Relaxed surfaces of NiIrSi4 (P4/mmm)

Miller indices refer to the conventional cell with roughly a = 3.9 Å, c = 5.5 Å. A slab's termination, or an adsorbate's site, needn't be the most stable one. Unless it was free, the lattice is the bulk crystal's, which may come from another functional.

A (101) slab (3 Ir, 3 Ni and 12 Si atoms), relaxed in r2SCAN:
18
Lattice="3.9199 0 0 0 6.7649 0 0 0 22.3929" pbc="T T F"
Si 1.96 3.424 7.286
Si 0 6.657 7.304
Ir 1.96 1.11 7.974
Ni 0 4.472 8.003
Si 1.96 5.544 8.754
Si 0 2.298 8.853
Si 0 4.429 10.325
Si 1.96 1.152 10.371
Ni 0 2.222 11.196
Ir 1.96 5.605 11.196
Si 1.96 3.293 12.022
Si 0 0.015 12.068
Si 0 2.146 13.54
Si 1.96 5.665 13.639
Ir 1.96 3.334 14.419
Ni 0 6.737 14.39
Si 1.96 1.021 15.107
Si 0 4.552 15.089

A (101) slab with H added as an adsorbate (1 H, 6 Ir, 6 Ni and 24 Si atoms), relaxed in r2SCAN with the first 20 atoms held:
37
Lattice="3.9199 6.7649 0 -3.9199 6.7649 0 0 0 22.3929" pbc="T T F"
Si -1.96 3.424 6.036
Si 1.96 3.424 6.036
Si 0 6.657 6.054
Si 0 13.422 6.054
Ir -1.96 7.875 6.724
Ir 1.96 7.875 6.724
Ni 0 4.472 6.753
Ni 0 11.237 6.753
Si -1.96 5.544 7.504
Si 1.96 5.544 7.504
Si 0 2.298 7.603
Si 0 9.063 7.603
Si 0 4.429 9.075
Si -1.96 7.917 9.121
Si 1.96 7.917 9.121
Si 0 11.194 9.075
Ni 0 2.222 9.946
Ir -1.96 5.605 9.946
Ir 1.96 5.605 9.946
Ni 0 8.987 9.946
Si -1.961 10.062 10.746
Si 1.961 10.062 10.746
Si 0 0.013 10.806
Si 0 6.778 10.789
Si 0 2.147 12.299
Si 0 8.912 12.254
Si -1.962 5.679 12.371
Si 1.962 5.679 12.371
Ni 0 6.743 13.135
Ir -1.953 10.117 13.15
Ir 1.953 10.117 13.15
Ni 0 13.518 13.213
Si 0 4.548 13.772
Si -1.913 7.831 13.808
Si 1.914 7.831 13.809
Si 0 11.263 13.811
H 0 12.738 14.619

A (101) slab with H added as an adsorbate (1 H, 6 Ir, 6 Ni and 24 Si atoms), relaxed in r2SCAN with the first 20 atoms held:
37
Lattice="3.9199 6.7649 0 -3.9199 6.7649 0 0 0 22.3929" pbc="T T F"
Si -1.96 3.424 6.036
Si 1.96 3.424 6.036
Si 0 6.657 6.054
Si 0 13.422 6.054
Ir -1.96 7.875 6.724
Ir 1.96 7.875 6.724
Ni 0 4.472 6.753
Ni 0 11.237 6.753
Si -1.96 5.544 7.504
Si 1.96 5.544 7.504
Si 0 2.298 7.603
Si 0 9.063 7.603
Si 0 4.429 9.075
Si -1.96 7.917 9.121
Si 1.96 7.917 9.121
Si 0 11.194 9.075
Ni 0 2.222 9.946
Ir -1.96 5.605 9.946
Ir 1.96 5.605 9.946
Ni 0 8.987 9.946
Si -1.961 10.059 10.744
Si -0.002 0.022 10.789
Si -0.003 6.785 10.796
Si 1.957 10.059 10.768
Si -0.022 2.17 12.286
Si 1.932 5.682 12.347
Si 0.012 8.918 12.286
Si -1.958 5.663 12.385
Ir -1.954 10.112 13.145
Ni 0 13.509 13.13
Ni -0.004 6.742 13.151
Ir 1.972 10.091 13.264
Si 0.032 4.553 13.807
Si 1.968 7.75 13.835
Si -1.963 7.805 13.812
Si -0.056 11.357 13.773
H 1.178 10.524 14.721

A (101) slab with H added as an adsorbate (1 H, 6 Ir, 6 Ni and 24 Si atoms), relaxed in r2SCAN with the first 20 atoms held:
37
Lattice="3.9199 6.7649 0 -3.9199 6.7649 0 0 0 22.3929" pbc="T T F"
Si -1.96 3.424 6.036
Si 1.96 3.424 6.036
Si 0 6.657 6.054
Si 0 13.422 6.054
Ir -1.96 7.875 6.724
Ir 1.96 7.875 6.724
Ni 0 4.472 6.753
Ni 0 11.237 6.753
Si -1.96 5.544 7.504
Si 1.96 5.544 7.504
Si 0 2.298 7.603
Si 0 9.063 7.603
Si 0 4.429 9.075
Si -1.96 7.917 9.121
Si 1.96 7.917 9.121
Si 0 11.194 9.075
Ni 0 2.222 9.946
Ir -1.96 5.605 9.946
Ir 1.96 5.605 9.946
Ni 0 8.987 9.946
Si -1.963 10.058 10.749
Si 1.963 10.058 10.749
Si 0 0.015 10.796
Si 0 6.778 10.799
Si 0 2.142 12.25
Si 0 8.907 12.254
Si -1.964 5.658 12.382
Si 1.964 5.658 12.382
Ni 0 6.724 13.154
Ir -1.97 10.077 13.159
Ir 1.97 10.077 13.159
Ni 0 13.498 13.2
Si 0 4.53 13.774
Si -1.924 7.791 13.828
Si 1.924 7.791 13.828
Si 0 11.245 13.776
H 0 0.53 14.613

A (101) slab with CO added as an adsorbate (1 C, 6 Ir, 6 Ni, 1 O and 24 Si atoms), relaxed in r2SCAN with the first 20 atoms held:
38
Lattice="3.9199 6.7649 0 -3.9199 6.7649 0 0 0 22.3929" pbc="T T F"
Si -1.96 3.424 6.036
Si 1.96 3.424 6.036
Si 0 6.657 6.054
Si 0 13.422 6.054
Ir -1.96 7.875 6.724
Ir 1.96 7.875 6.724
Ni 0 4.472 6.753
Ni 0 11.237 6.753
Si -1.96 5.544 7.504
Si 1.96 5.544 7.504
Si 0 2.298 7.603
Si 0 9.063 7.603
Si 0 4.429 9.075
Si -1.96 7.917 9.121
Si 1.96 7.917 9.121
Si 0 11.194 9.075
Ni 0 2.222 9.946
Ir -1.96 5.605 9.946
Ir 1.96 5.605 9.946
Ni 0 8.987 9.946
Si 1.96 10.056 10.714
Si 0.001 0.026 10.754
Si -0.002 6.791 10.754
Si -1.96 10.057 10.77
Si 0.041 2.17 12.297
Si -1.96 5.665 12.305
Si -0.042 8.935 12.297
Si 1.959 5.656 12.388
Ni -3.91 6.749 13.109
Ni -0.01 6.749 13.109
Ir 1.96 10.102 13.112
Ir -1.96 10.116 13.483
Si -0.087 4.61 13.751
Si -1.96 7.679 13.811
Si 1.96 7.803 13.784
Si 0.086 11.376 13.75
C -1.958 10.1 15.367
O -1.955 10.101 16.514

A (101) slab with CO added as an adsorbate (1 C, 6 Ir, 6 Ni, 1 O and 24 Si atoms), relaxed in r2SCAN with the first 20 atoms held:
38
Lattice="3.9199 6.7649 0 -3.9199 6.7649 0 0 0 22.3929" pbc="T T F"
Si -1.96 3.424 6.036
Si 1.96 3.424 6.036
Si 0 6.657 6.054
Si 0 13.422 6.054
Ir -1.96 7.875 6.724
Ir 1.96 7.875 6.724
Ni 0 4.472 6.753
Ni 0 11.237 6.753
Si -1.96 5.544 7.504
Si 1.96 5.544 7.504
Si 0 2.298 7.603
Si 0 9.063 7.603
Si 0 4.429 9.075
Si -1.96 7.917 9.121
Si 1.96 7.917 9.121
Si 0 11.194 9.075
Ni 0 2.222 9.946
Ir -1.96 5.605 9.946
Ir 1.96 5.605 9.946
Ni 0 8.987 9.946
Si 0 6.778 10.75
Si -1.968 10.057 10.717
Si 1.968 10.057 10.717
Si 0 0.019 10.767
Si 0 8.893 12.217
Si 0 2.096 12.271
Si -1.966 5.642 12.374
Si 1.966 5.642 12.374
Ni 0 6.695 13.12
Ir -1.968 10.06 13.13
Ir 1.968 10.06 13.13
Ni 0 13.475 13.384
Si 0 4.506 13.731
Si -1.827 7.805 13.782
Si 1.827 7.805 13.782
Si 0 11.174 13.751
C 0 0.068 15.14
O 0 0.081 16.289

A (101) slab with CO added as an adsorbate (1 C, 6 Ir, 6 Ni, 1 O and 24 Si atoms), relaxed in r2SCAN with the first 20 atoms held:
38
Lattice="3.9199 6.7649 0 -3.9199 6.7649 0 0 0 22.3929" pbc="T T F"
Si -1.96 3.424 6.036
Si 1.96 3.424 6.036
Si 0 6.657 6.054
Si 0 13.422 6.054
Ir -1.96 7.875 6.724
Ir 1.96 7.875 6.724
Ni 0 4.472 6.753
Ni 0 11.237 6.753
Si -1.96 5.544 7.504
Si 1.96 5.544 7.504
Si 0 2.298 7.603
Si 0 9.063 7.603
Si 0 4.429 9.075
Si -1.96 7.917 9.121
Si 1.96 7.917 9.121
Si 0 11.194 9.075
Ni 0 2.222 9.946
Ir -1.96 5.605 9.946
Ir 1.96 5.605 9.946
Ni 0 8.987 9.946
Si -1.97 10.059 10.74
Si 1.963 10.051 10.709
Si 0.003 0.019 10.781
Si -0.002 6.78 10.764
Si -0.03 8.909 12.231
Si -0.003 2.108 12.268
Si -1.958 5.642 12.379
Si 1.969 5.663 12.382
Ni -0.001 6.712 13.114
Ir 1.956 10.053 13.104
Ir -1.981 10.082 13.153
Ni -3.883 6.708 13.276
Si -0.016 4.521 13.746
Si -1.866 7.79 13.783
Si 1.838 7.808 13.83
Si 0.012 11.216 13.77
C 3.292 7.103 15.008
O 3.51 7.019 16.152
